Relaxed structures from a DFT study of Ti at the Σ5 (310)[001] symmetric tilt grain boundary in fcc Cu

They can include metastable forms and reference structures, such as a clean host or a free molecule. Learned potentials proposed many of the starting structures, and made any amorphous part.

A periodic cell (Cu159Ti, net moment 0.5 μB), relaxed in r2SCAN with the first 24 atoms held:
160
Lattice="7.1513 5.6536 0 -7.1513 5.6536 0 0 0 23.2678" pbc="T T T"
Cu 0.894 0.896 0
Cu -4.469 4.713 0
Cu -0.894 4.713 0
Cu 2.682 4.714 0
Cu -2.682 6.549 0
Cu 0.894 6.549 0
Cu 4.47 6.549 0
Cu -0.894 10.367 0
Cu -2.681 3.13 1.147
Cu 0.894 3.131 1.147
Cu -2.682 8.784 1.147
Cu 0.894 8.784 1.147
Cu -0.894 1.404 1.563
Cu -4.469 7.059 1.563
Cu -0.894 7.058 1.563
Cu 2.682 7.058 1.563
Cu -0.894 1.404 21.704
Cu -4.469 7.059 21.704
Cu -0.894 7.058 21.704
Cu 2.682 7.058 21.704
Cu -2.681 3.13 22.12
Cu 0.894 3.131 22.12
Cu -2.682 8.784 22.12
Cu 0.894 8.784 22.12
Cu -6.257 5.357 2.096
Cu -2.682 5.358 2.098
Cu 0.893 5.357 2.097
Cu 4.469 5.357 2.096
Cu -4.468 3.697 2.703
Cu -0.894 3.697 2.702
Cu 2.68 3.696 2.704
Cu -0.891 9.35 2.702
Cu 0.894 1.956 3.288
Cu -2.682 7.61 3.29
Cu 0.894 7.61 3.288
Cu 4.47 7.609 3.287
Cu -4.467 5.934 3.826
Cu -0.895 5.934 3.825
Cu 2.681 5.934 3.824
Cu 6.26 5.934 3.824
Cu -2.681 4.242 4.387
Cu 0.892 4.244 4.387
Cu 4.47 4.242 4.376
Cu 0.898 9.897 4.387
Cu -0.894 2.545 4.967
Cu 2.682 2.542 4.969
Cu -0.891 8.198 4.968
Cu 2.686 8.199 4.967
Cu 0.896 0.844 5.533
Cu -2.679 6.496 5.536
Cu 0.895 6.498 5.532
Cu 4.471 6.497 5.531
Cu -4.463 4.811 6.091
Cu -0.896 4.811 6.092
Cu 2.691 4.808 6.079
Cu -0.897 10.462 6.079
Cu -2.679 8.761 6.646
Cu 0.898 8.765 6.649
Cu -2.679 3.112 6.658
Cu 0.893 3.112 6.65
Cu -0.896 1.408 7.228
Cu -4.461 7.067 7.236
Cu -0.894 7.067 7.236
Cu 2.691 7.062 7.228
Cu -6.255 5.374 7.782
Cu -2.679 5.379 7.811
Cu 0.899 5.375 7.781
Cu 4.472 5.363 7.798
Cu -4.459 3.694 8.338
Cu -0.897 3.695 8.338
Cu 2.688 3.701 8.326
Cu -0.891 9.354 8.325
Cu 0.889 1.955 8.898
Cu -2.677 7.63 8.94
Cu 0.907 7.61 8.898
Cu 4.474 7.603 8.92
Cu 2.692 5.942 9.517
Cu 6.255 5.939 9.515
Cu -4.462 5.962 9.535
Cu -0.89 5.964 9.535
Cu 0.886 4.266 10.024
Cu 0.912 9.922 10.025
Cu -2.676 4.239 10.08
Cu 4.473 4.241 10.103
Cu -0.877 2.498 10.48
Cu 2.633 2.559 10.476
Cu -0.836 8.217 10.476
Cu 2.674 8.155 10.482
Cu 0.943 0.948 11.636
Cu -4.498 4.708 11.632
Cu -0.852 4.701 11.63
Cu 2.644 4.78 11.632
Ti -2.673 6.629 11.635
Cu 0.851 6.601 11.629
Cu 4.472 6.586 11.628
Cu -0.848 10.436 11.633
Cu -0.876 2.497 12.785
Cu 2.635 2.565 12.793
Cu -0.834 8.217 12.792
Cu 2.674 8.152 12.785
Cu -2.676 4.236 13.18
Cu 4.475 4.243 13.163
Cu 0.886 4.268 13.241
Cu 0.914 9.921 13.238
Cu -4.461 5.963 13.73
Cu -0.895 5.962 13.726
Cu 2.693 5.938 13.751
Cu 6.258 5.939 13.752
Cu -2.676 7.633 14.328
Cu 4.475 7.601 14.344
Cu 0.891 1.956 14.367
Cu 0.907 7.609 14.367
Cu -4.457 3.694 14.926
Cu -0.898 3.695 14.926
Cu 2.688 3.701 14.944
Cu -0.89 9.355 14.942
Cu -6.252 5.374 15.483
Cu -2.677 5.379 15.453
Cu 0.898 5.374 15.483
Cu 4.475 5.364 15.468
Cu -0.895 1.409 16.038
Cu -4.462 7.067 16.03
Cu -0.894 7.065 16.029
Cu 2.692 7.062 16.037
Cu -2.678 3.112 16.608
Cu 0.895 3.112 16.617
Cu -2.678 8.761 16.62
Cu 0.9 8.766 16.616
Cu -4.462 4.811 17.174
Cu -0.896 4.811 17.175
Cu 2.69 4.809 17.188
Cu -0.897 10.463 17.188
Cu 0.897 0.844 17.733
Cu -2.679 6.496 17.728
Cu 0.896 6.497 17.733
Cu 4.473 6.497 17.734
Cu -0.893 2.546 18.3
Cu 2.683 2.542 18.298
Cu -0.891 8.196 18.297
Cu 2.686 8.198 18.3
Cu -2.68 4.242 18.88
Cu 0.894 4.244 18.881
Cu 4.472 4.243 18.89
Cu 0.898 9.898 18.879
Cu -4.467 5.933 19.441
Cu -0.894 5.934 19.441
Cu 2.682 5.935 19.443
Cu 6.26 5.934 19.444
Cu 0.895 1.956 19.979
Cu -2.68 7.61 19.976
Cu 0.895 7.61 19.977
Cu 4.471 7.61 19.98
Cu -4.469 3.697 20.566
Cu -0.895 3.697 20.566
Cu 2.681 3.696 20.564
Cu -0.892 9.349 20.564
Cu -6.256 5.358 21.17
Cu -2.681 5.358 21.169
Cu 0.895 5.358 21.17
Cu 4.472 5.358 21.17

A periodic cell (Cu159Ti), relaxed in r2SCAN with the first 24 atoms held:
160
Lattice="7.1513 5.6536 0 -7.1513 5.6536 0 0 0 23.2678" pbc="T T T"
Cu 0.894 0.896 0
Cu -4.469 4.713 0
Cu -0.894 4.713 0
Cu 2.682 4.714 0
Cu -2.682 6.549 0
Cu 0.894 6.549 0
Cu 4.47 6.549 0
Cu -0.894 10.367 0
Cu -2.681 3.13 1.147
Cu 0.894 3.131 1.147
Cu -2.682 8.784 1.147
Cu 0.894 8.784 1.147
Cu -0.894 1.404 1.563
Cu -4.469 7.059 1.563
Cu -0.894 7.058 1.563
Cu 2.682 7.058 1.563
Cu -0.894 1.404 21.704
Cu -4.469 7.059 21.704
Cu -0.894 7.058 21.704
Cu 2.682 7.058 21.704
Cu -2.681 3.13 22.12
Cu 0.894 3.131 22.12
Cu -2.682 8.784 22.12
Cu 0.894 8.784 22.12
Cu -6.258 5.353 2.095
Cu -2.681 5.353 2.094
Cu 0.895 5.354 2.096
Cu 4.469 5.353 2.099
Cu -4.469 3.69 2.702
Cu -0.893 3.69 2.703
Cu 2.683 3.69 2.702
Cu -0.893 9.343 2.702
Cu 0.895 1.947 3.284
Cu -2.681 7.599 3.285
Cu 0.894 7.602 3.285
Cu 4.47 7.598 3.276
Cu -4.468 5.923 3.821
Cu -0.892 5.923 3.822
Cu 2.681 5.92 3.825
Cu 6.259 5.921 3.823
Cu -2.68 4.229 4.382
Cu 0.896 4.228 4.384
Cu 4.471 4.223 4.385
Cu 0.895 9.883 4.381
Cu -0.9 2.525 4.957
Cu 2.686 2.527 4.965
Cu -0.894 8.181 4.965
Cu 2.692 8.179 4.956
Cu 0.894 0.826 5.526
Cu -2.68 6.478 5.529
Cu 0.896 6.479 5.528
Cu 4.471 6.47 5.518
Cu -4.462 4.79 6.08
Cu -0.893 4.787 6.081
Cu 2.689 4.785 6.086
Cu -0.895 10.439 6.084
Cu -2.68 3.076 6.646
Cu 0.885 3.086 6.631
Cu 0.909 8.741 6.628
Cu -2.68 8.737 6.665
Cu -0.906 1.383 7.22
Cu -4.46 7.04 7.225
Cu -0.896 7.04 7.225
Cu 2.701 7.037 7.22
Cu -6.254 5.344 7.774
Cu -2.677 5.333 7.785
Cu 0.896 5.342 7.776
Cu 4.472 5.338 7.817
Cu -4.453 3.666 8.331
Cu -0.904 3.662 8.332
Cu 2.686 3.664 8.333
Cu -0.889 9.319 8.329
Cu 0.883 1.936 8.861
Cu -2.675 7.566 8.948
Cu 0.914 7.591 8.857
Cu 4.471 7.57 8.947
Cu -4.468 5.917 9.498
Cu -0.885 5.916 9.499
Cu 2.663 5.928 9.519
Cu 6.28 5.93 9.514
Cu 0.884 4.226 10.03
Cu 0.91 9.888 10.029
Cu -2.678 4.217 10.078
Ti 4.477 4.153 10.263
Cu -0.863 2.49 10.493
Cu 2.572 2.457 10.481
Cu -0.77 8.112 10.479
Cu 2.653 8.15 10.491
Cu -4.478 4.773 11.622
Cu -0.875 4.767 11.622
Cu -2.675 6.646 11.573
Cu 4.466 6.592 11.637
Cu 2.556 4.829 11.675
Cu -0.762 10.496 11.674
Cu 0.929 0.991 11.764
Cu 0.871 6.64 11.758
Cu -0.907 2.548 12.793
Cu 2.732 2.604 12.769
Cu 2.705 8.205 12.791
Cu -0.933 8.261 12.765
Cu -2.677 4.281 13.184
Cu 4.474 4.35 13.163
Cu 0.856 4.264 13.262
Cu 0.94 9.922 13.258
Cu -4.446 5.997 13.718
Cu -0.908 5.999 13.715
Cu 2.667 5.985 13.773
Cu 6.279 5.985 13.777
Cu 0.917 1.985 14.335
Cu 0.881 7.64 14.332
Cu 4.474 7.637 14.362
Cu -2.675 7.664 14.353
Cu -4.447 3.72 14.943
Cu -0.91 3.721 14.944
Cu 2.692 3.73 14.936
Cu -0.896 9.383 14.934
Cu -6.24 5.401 15.479
Cu -2.677 5.408 15.455
Cu 0.884 5.403 15.478
Cu 4.472 5.401 15.48
Cu -0.885 1.437 16.041
Cu -4.46 7.093 16.029
Cu -0.894 7.093 16.029
Cu 2.68 7.09 16.039
Cu -2.679 3.134 16.627
Cu 0.897 3.132 16.609
Cu -2.678 8.792 16.617
Cu 0.898 8.786 16.609
Cu -4.46 4.833 17.18
Cu -0.897 4.833 17.181
Cu 2.68 4.832 17.183
Cu -0.888 10.486 17.183
Cu 0.903 0.864 17.733
Cu -2.678 6.518 17.731
Cu 0.892 6.517 17.734
Cu 4.472 6.518 17.738
Cu -0.89 2.56 18.304
Cu 2.684 2.561 18.299
Cu -0.892 8.215 18.3
Cu 2.681 8.214 18.303
Cu -2.68 4.258 18.886
Cu 0.892 4.256 18.879
Cu 4.471 4.258 18.88
Cu 0.898 9.91 18.879
Cu -4.467 5.945 19.444
Cu -0.894 5.945 19.444
Cu 2.681 5.945 19.442
Cu 6.261 5.945 19.441
Cu 0.897 1.966 19.979
Cu -2.68 7.62 19.979
Cu 0.894 7.619 19.979
Cu 4.472 7.62 19.981
Cu -4.47 3.705 20.569
Cu -0.893 3.704 20.568
Cu 2.682 3.704 20.566
Cu -0.893 9.358 20.566
Cu -6.256 5.362 21.17
Cu -2.679 5.362 21.172
Cu 0.896 5.362 21.169
Cu 4.471 5.362 21.167

A periodic cell (Cu159Ti), relaxed in r2SCAN with the first 24 atoms held:
160
Lattice="7.1513 5.6536 0 -7.1513 5.6536 0 0 0 23.2678" pbc="T T T"
Cu 0.894 0.896 0
Cu -4.469 4.713 0
Cu -0.894 4.713 0
Cu 2.682 4.714 0
Cu -2.682 6.549 0
Cu 0.894 6.549 0
Cu 4.47 6.549 0
Cu -0.894 10.367 0
Cu -2.681 3.13 1.147
Cu 0.894 3.131 1.147
Cu -2.682 8.784 1.147
Cu 0.894 8.784 1.147
Cu -0.894 1.404 1.563
Cu -4.469 7.059 1.563
Cu -0.894 7.058 1.563
Cu 2.682 7.058 1.563
Cu -0.894 1.404 21.704
Cu -4.469 7.059 21.704
Cu -0.894 7.058 21.704
Cu 2.682 7.058 21.704
Cu -2.681 3.13 22.12
Cu 0.894 3.131 22.12
Cu -2.682 8.784 22.12
Cu 0.894 8.784 22.12
Cu -6.252 5.359 2.096
Cu -2.678 5.357 2.098
Cu 0.891 5.357 2.098
Cu 4.466 5.359 2.095
Cu -4.465 3.696 2.701
Cu -0.894 3.691 2.708
Cu 2.678 3.698 2.7
Cu -0.893 9.359 2.681
Cu 0.893 1.955 3.287
Cu -2.682 7.611 3.286
Cu 0.895 7.612 3.286
Cu 4.471 7.608 3.288
Cu -4.464 5.932 3.825
Cu -0.892 5.93 3.826
Cu 2.679 5.933 3.823
Cu 6.259 5.936 3.822
Cu -2.676 4.238 4.392
Cu 0.891 4.239 4.391
Cu 4.474 4.245 4.371
Cu 0.892 9.897 4.371
Cu -0.892 8.207 4.942
Cu -0.892 2.536 4.977
Cu 2.679 2.543 4.963
Cu 2.686 8.196 4.964
Cu 0.901 0.839 5.534
Cu -2.679 6.499 5.526
Cu 0.894 6.499 5.525
Cu 4.467 6.494 5.534
Cu -4.469 4.803 6.075
Cu -0.891 4.802 6.098
Cu 2.687 4.805 6.073
Cu -0.891 10.463 6.076
Cu -2.687 8.781 6.633
Cu 0.903 8.779 6.635
Cu -2.683 3.095 6.662
Cu 0.899 3.095 6.663
Cu -0.89 1.387 7.238
Cu -4.457 7.065 7.229
Cu -0.891 7.086 7.198
Cu 2.675 7.066 7.232
Cu -6.235 5.375 7.798
Cu -2.675 5.368 7.783
Cu 0.893 5.37 7.782
Cu 4.453 5.378 7.798
Cu -4.448 3.709 8.341
Cu -0.888 3.652 8.337
Cu 2.669 3.71 8.341
Cu -0.891 9.373 8.321
Cu 0.929 1.933 8.945
Cu 4.444 7.59 8.945
Cu -2.677 7.669 8.881
Cu 0.893 7.671 8.888
Cu -4.398 5.952 9.536
Cu 2.616 5.955 9.535
Cu 6.262 5.953 9.512
Ti -0.89 5.959 9.591
Cu -2.693 4.184 10.1
Cu 0.916 4.183 10.099
Cu 4.461 4.307 10.072
Cu 0.907 9.954 10.073
Cu -0.889 2.501 10.493
Cu 2.761 2.515 10.5
Cu 2.614 8.169 10.5
Cu -0.899 8.283 10.496
Cu 0.943 0.963 11.604
Cu -4.451 4.768 11.647
Cu 2.671 4.774 11.648
Cu 4.431 6.62 11.612
Cu -0.887 4.684 11.705
Cu -2.632 6.578 11.687
Cu 0.851 6.588 11.678
Cu -0.89 10.507 11.652
Cu -0.886 2.464 12.797
Cu 2.686 2.527 12.794
Cu -0.89 8.202 12.784
Cu 2.686 8.178 12.794
Cu -2.686 4.237 13.225
Cu 0.908 4.239 13.228
Cu 4.471 4.261 13.199
Cu 0.902 9.913 13.2
Cu -0.891 5.962 13.743
Cu 6.263 5.932 13.79
Cu -4.464 5.954 13.753
Cu 2.685 5.954 13.756
Cu 0.903 1.952 14.358
Cu -2.677 7.619 14.353
Cu 0.897 7.618 14.353
Cu 4.472 7.606 14.355
Cu -4.469 3.698 14.938
Cu -0.89 3.696 14.924
Cu 2.689 3.697 14.94
Cu -0.89 9.344 14.935
Cu -6.249 5.371 15.481
Cu -2.677 5.377 15.471
Cu 0.895 5.377 15.472
Cu 4.47 5.372 15.481
Cu -0.89 1.413 16.046
Cu -4.465 7.066 16.041
Cu -0.891 7.064 16.035
Cu 2.683 7.067 16.042
Cu -2.678 3.111 16.615
Cu 0.895 3.111 16.616
Cu -2.678 8.764 16.619
Cu 0.896 8.765 16.618
Cu -4.464 4.81 17.184
Cu -0.893 4.808 17.18
Cu 2.68 4.81 17.185
Cu -0.891 10.462 17.184
Cu 0.898 0.844 17.739
Cu -2.678 6.496 17.735
Cu 0.894 6.497 17.735
Cu 4.471 6.497 17.739
Cu -0.893 2.545 18.304
Cu 2.684 2.544 18.304
Cu -0.891 8.195 18.3
Cu 2.683 8.198 18.303
Cu -2.681 4.242 18.883
Cu 0.894 4.242 18.882
Cu 4.471 4.243 18.882
Cu 0.897 9.897 18.882
Cu -4.468 5.934 19.445
Cu -0.893 5.933 19.445
Cu 2.682 5.934 19.445
Cu 6.258 5.934 19.442
Cu 0.894 1.957 19.981
Cu -2.68 7.611 19.98
Cu 0.895 7.611 19.98
Cu 4.47 7.611 19.981
Cu -4.469 3.698 20.567
Cu -0.894 3.697 20.567
Cu 2.682 3.698 20.566
Cu -0.893 9.351 20.563
Cu -6.257 5.358 21.17
Cu -2.681 5.358 21.171
Cu 0.895 5.358 21.17
Cu 4.471 5.358 21.17

A periodic cell (Cu159Ti), relaxed in r2SCAN with the first 24 atoms held:
160
Lattice="7.1513 5.6536 0 -7.1513 5.6536 0 0 0 23.2678" pbc="T T T"
Cu 0.894 0.896 0
Cu -4.469 4.713 0
Cu -0.894 4.713 0
Cu 2.682 4.714 0
Cu -2.682 6.549 0
Cu 0.894 6.549 0
Cu 4.47 6.549 0
Cu -0.894 10.367 0
Cu -2.681 3.13 1.147
Cu 0.894 3.131 1.147
Cu -2.682 8.784 1.147
Cu 0.894 8.784 1.147
Cu -0.894 1.404 1.563
Cu -4.469 7.059 1.563
Cu -0.894 7.058 1.563
Cu 2.682 7.058 1.563
Cu -0.894 1.404 21.704
Cu -4.469 7.059 21.704
Cu -0.894 7.058 21.704
Cu 2.682 7.058 21.704
Cu -2.681 3.13 22.12
Cu 0.894 3.131 22.12
Cu -2.682 8.784 22.12
Cu 0.894 8.784 22.12
Cu -6.256 5.357 2.095
Cu -2.681 5.356 2.098
Cu 0.894 5.358 2.096
Cu 4.469 5.355 2.084
Cu -4.467 3.697 2.701
Cu -0.894 3.698 2.703
Cu 2.681 3.695 2.703
Cu -0.892 9.35 2.701
Cu 0.894 1.954 3.287
Cu -2.68 7.607 3.286
Cu 0.896 7.609 3.286
Cu 4.471 7.609 3.288
Cu -4.468 5.934 3.825
Cu -0.892 5.934 3.826
Cu 2.691 5.93 3.819
Cu 6.252 5.928 3.819
Cu -2.68 4.242 4.388
Cu 0.896 4.241 4.381
Cu 4.471 4.238 4.371
Cu 0.895 9.895 4.38
Cu -0.892 2.54 4.966
Cu 2.682 2.543 4.964
Cu -0.89 8.198 4.963
Cu 2.687 8.196 4.966
Cu 0.88 0.837 5.521
Cu -2.68 6.498 5.537
Cu 0.913 6.492 5.519
Cu 4.471 6.483 5.532
Cu -4.47 4.806 6.08
Cu -0.886 4.806 6.08
Cu 2.686 4.808 6.089
Cu -0.892 10.461 6.089
Cu -2.678 3.093 6.647
Cu 0.893 3.111 6.646
Cu -2.68 8.77 6.649
Cu 0.9 8.767 6.644
Cu -0.9 1.409 7.237
Cu -4.479 7.065 7.219
Cu -0.876 7.067 7.215
Cu 2.694 7.065 7.237
Cu -6.252 5.383 7.787
Cu -2.675 5.355 7.778
Cu 0.896 5.384 7.787
Cu 4.471 5.363 7.817
Cu -4.466 3.707 8.335
Cu -0.887 3.704 8.336
Cu 2.664 3.711 8.352
Cu -0.868 9.366 8.352
Cu 0.883 1.969 8.907
Cu 0.911 7.627 8.904
Cu 4.473 7.622 8.93
Ti -2.674 7.605 9.009
Cu -4.534 5.947 9.543
Cu -0.816 5.948 9.548
Cu 2.677 5.965 9.541
Cu 6.267 5.962 9.54
Cu -2.676 4.307 10.051
Cu 0.902 4.255 10.075
Cu 4.471 4.285 10.113
Cu 0.895 9.913 10.077
Cu -0.895 2.539 10.489
Cu 2.597 2.535 10.541
Cu -0.799 8.194 10.543
Cu 2.691 8.197 10.488
Cu -4.46 4.764 11.646
Cu -0.892 4.763 11.647
Cu 2.684 4.771 11.649
Cu -2.677 6.618 11.635
Cu 4.471 6.623 11.643
Cu 0.886 0.934 11.682
Cu 0.911 6.591 11.683
Cu -0.888 10.427 11.651
Cu -0.885 2.526 12.787
Cu 2.717 2.522 12.819
Cu -0.918 8.178 12.821
Cu 2.683 8.182 12.787
Cu -2.676 4.239 13.213
Cu 0.902 4.243 13.204
Cu 4.475 4.264 13.216
Cu 0.897 9.899 13.203
Cu 2.681 5.955 13.748
Cu -4.459 5.942 13.76
Cu -0.895 5.943 13.757
Cu 6.266 5.954 13.751
Cu 0.906 1.956 14.346
Cu 0.893 7.611 14.347
Cu 4.475 7.611 14.347
Cu -2.677 7.611 14.388
Cu -4.467 3.693 14.937
Cu -0.886 3.693 14.936
Cu 2.686 3.704 14.945
Cu -0.89 9.358 14.945
Cu -6.251 5.372 15.474
Cu -2.677 5.369 15.477
Cu 0.897 5.373 15.473
Cu 4.474 5.377 15.478
Cu -0.888 1.411 16.033
Cu -4.47 7.067 16.046
Cu -0.886 7.067 16.044
Cu 2.685 7.065 16.032
Cu -2.677 3.11 16.615
Cu 0.897 3.111 16.616
Cu -2.679 8.77 16.629
Cu 0.899 8.765 16.616
Cu -4.466 4.809 17.183
Cu -0.892 4.81 17.183
Cu 2.683 4.812 17.188
Cu -0.891 10.466 17.188
Cu 0.895 0.842 17.736
Cu -2.679 6.497 17.735
Cu 0.899 6.497 17.734
Cu 4.473 6.498 17.736
Cu -0.892 2.543 18.3
Cu 2.682 2.546 18.306
Cu -0.89 8.199 18.304
Cu 2.685 8.197 18.3
Cu -2.68 4.241 18.883
Cu 0.894 4.243 18.882
Cu 4.472 4.245 18.89
Cu 0.898 9.897 18.882
Cu -4.468 5.933 19.444
Cu -0.893 5.933 19.444
Cu 2.684 5.934 19.446
Cu 6.259 5.934 19.447
Cu 0.895 1.956 19.98
Cu -2.68 7.61 19.98
Cu 0.896 7.61 19.979
Cu 4.471 7.609 19.981
Cu -4.469 3.696 20.565
Cu -0.895 3.696 20.565
Cu 2.68 3.698 20.568
Cu -0.892 9.351 20.568
Cu -6.254 5.357 21.171
Cu -2.682 5.358 21.17
Cu 0.892 5.358 21.17
Cu 4.471 5.357 21.174

A periodic cell (Cu159Ti), relaxed in r2SCAN with the first 24 atoms held:
160
Lattice="7.1513 5.6536 0 -7.1513 5.6536 0 0 0 23.2678" pbc="T T T"
Cu 0.894 0.896 0
Cu -4.469 4.713 0
Cu -0.894 4.713 0
Cu 2.682 4.714 0
Cu -2.682 6.549 0
Cu 0.894 6.549 0
Cu 4.47 6.549 0
Cu -0.894 10.367 0
Cu -2.681 3.13 1.147
Cu 0.894 3.131 1.147
Cu -2.682 8.784 1.147
Cu 0.894 8.784 1.147
Cu -0.894 1.404 1.563
Cu -4.469 7.059 1.563
Cu -0.894 7.058 1.563
Cu 2.682 7.058 1.563
Cu -0.894 1.404 21.704
Cu -4.469 7.059 21.704
Cu -0.894 7.058 21.704
Cu 2.682 7.058 21.704
Cu -2.681 3.13 22.12
Cu 0.894 3.131 22.12
Cu -2.682 8.784 22.12
Cu 0.894 8.784 22.12
Cu -6.254 5.356 2.095
Cu -2.679 5.356 2.096
Cu 0.892 5.356 2.097
Cu 4.466 5.355 2.096
Cu -4.467 3.693 2.701
Cu -0.892 3.694 2.706
Cu 2.68 3.692 2.703
Cu -0.893 9.345 2.701
Cu 0.888 1.948 3.282
Cu -2.68 7.606 3.288
Cu 0.893 7.606 3.289
Cu 4.476 7.603 3.282
Cu -4.467 5.928 3.822
Cu -0.892 5.928 3.829
Cu 2.679 5.928 3.823
Cu 6.258 5.931 3.806
Cu -2.68 4.235 4.387
Cu 0.895 4.233 4.388
Cu 4.467 4.237 4.377
Cu 0.898 9.893 4.377
Cu -0.892 2.523 4.97
Cu 2.669 2.529 4.953
Cu -0.892 8.192 4.976
Cu 2.698 8.186 4.951
Cu 0.9 0.84 5.532
Cu -2.684 6.483 5.531
Cu 0.9 6.482 5.532
Cu 4.464 6.494 5.532
Cu -4.467 4.803 6.085
Cu -0.89 4.778 6.081
Cu 2.683 4.799 6.085
Cu -0.893 10.478 6.058
Cu -2.697 8.755 6.627
Cu 0.912 8.757 6.627
Cu -2.685 3.101 6.66
Cu 0.9 3.098 6.661
Cu -0.888 7.022 7.22
Cu -4.455 7.071 7.236
Cu 2.671 7.072 7.235
Cu -0.894 1.39 7.25
Cu -6.229 5.392 7.804
Cu -2.693 5.36 7.796
Cu 0.913 5.358 7.797
Cu 4.439 5.393 7.806
Cu -4.484 3.691 8.348
Cu -0.891 3.692 8.333
Cu 2.703 3.688 8.352
Ti -0.895 9.341 8.371
Cu 0.891 1.963 8.933
Cu -2.703 7.574 8.949
Cu 0.922 7.577 8.948
Cu 4.473 7.623 8.931
Cu -4.497 5.939 9.546
Cu -0.889 5.939 9.507
Cu 2.713 5.941 9.553
Cu 6.253 5.985 9.578
Cu 4.447 4.226 10.136
Cu -2.68 4.266 10.064
Cu 0.899 4.26 10.062
Cu 0.919 9.887 10.128
Cu 2.664 2.517 10.506
Cu -0.894 2.573 10.502
Cu -0.89 8.102 10.548
Cu 2.704 8.18 10.505
Cu -0.887 4.803 11.639
Cu -0.889 10.396 11.637
Cu 0.89 0.949 11.656
Cu -4.429 4.782 11.662
Cu 2.645 4.774 11.666
Cu -2.695 6.621 11.685
Cu 0.918 6.622 11.676
Cu 4.477 6.6 11.652
Cu -0.89 2.536 12.792
Cu 2.67 2.543 12.8
Cu -0.888 8.204 12.829
Cu 2.706 8.2 12.798
Cu -2.659 4.267 13.225
Cu 0.879 4.263 13.23
Cu 4.463 4.267 13.207
Cu 0.911 9.922 13.207
Cu -0.889 5.973 13.746
Cu 6.26 5.955 13.733
Cu -4.465 5.968 13.754
Cu 2.686 5.968 13.753
Cu 0.891 1.967 14.357
Cu -2.685 7.628 14.351
Cu 0.909 7.629 14.351
Cu 4.481 7.622 14.357
Cu -4.46 3.712 14.942
Cu -0.891 3.708 14.944
Cu 2.679 3.712 14.942
Cu -0.89 9.373 14.945
Cu -6.252 5.385 15.474
Cu -2.675 5.391 15.478
Cu 0.895 5.391 15.479
Cu 4.472 5.385 15.475
Cu -0.89 1.417 16.036
Cu -4.468 7.078 16.039
Cu -0.89 7.081 16.037
Cu 2.688 7.078 16.04
Cu -2.677 3.121 16.622
Cu 0.895 3.12 16.622
Cu -2.679 8.774 16.616
Cu 0.898 8.774 16.617
Cu -4.465 4.821 17.184
Cu -0.892 4.821 17.185
Cu 2.683 4.821 17.185
Cu -0.891 10.473 17.186
Cu 0.898 0.851 17.735
Cu -2.679 6.507 17.737
Cu 0.897 6.507 17.737
Cu 4.473 6.504 17.736
Cu -0.892 2.55 18.302
Cu 2.684 2.552 18.304
Cu -0.892 8.205 18.304
Cu 2.684 8.206 18.305
Cu -2.68 4.25 18.885
Cu 0.895 4.25 18.884
Cu 4.47 4.248 18.881
Cu 0.897 9.901 18.882
Cu -4.469 5.939 19.445
Cu -0.892 5.939 19.444
Cu 2.684 5.939 19.445
Cu 6.26 5.939 19.443
Cu 0.896 1.962 19.98
Cu -2.68 7.614 19.981
Cu 0.896 7.614 19.981
Cu 4.471 7.615 19.98
Cu -4.47 3.702 20.57
Cu -0.894 3.699 20.565
Cu 2.682 3.701 20.568
Cu -0.894 9.355 20.567
Cu -6.258 5.36 21.17
Cu -2.679 5.36 21.171
Cu 0.896 5.359 21.171
Cu 4.472 5.359 21.169
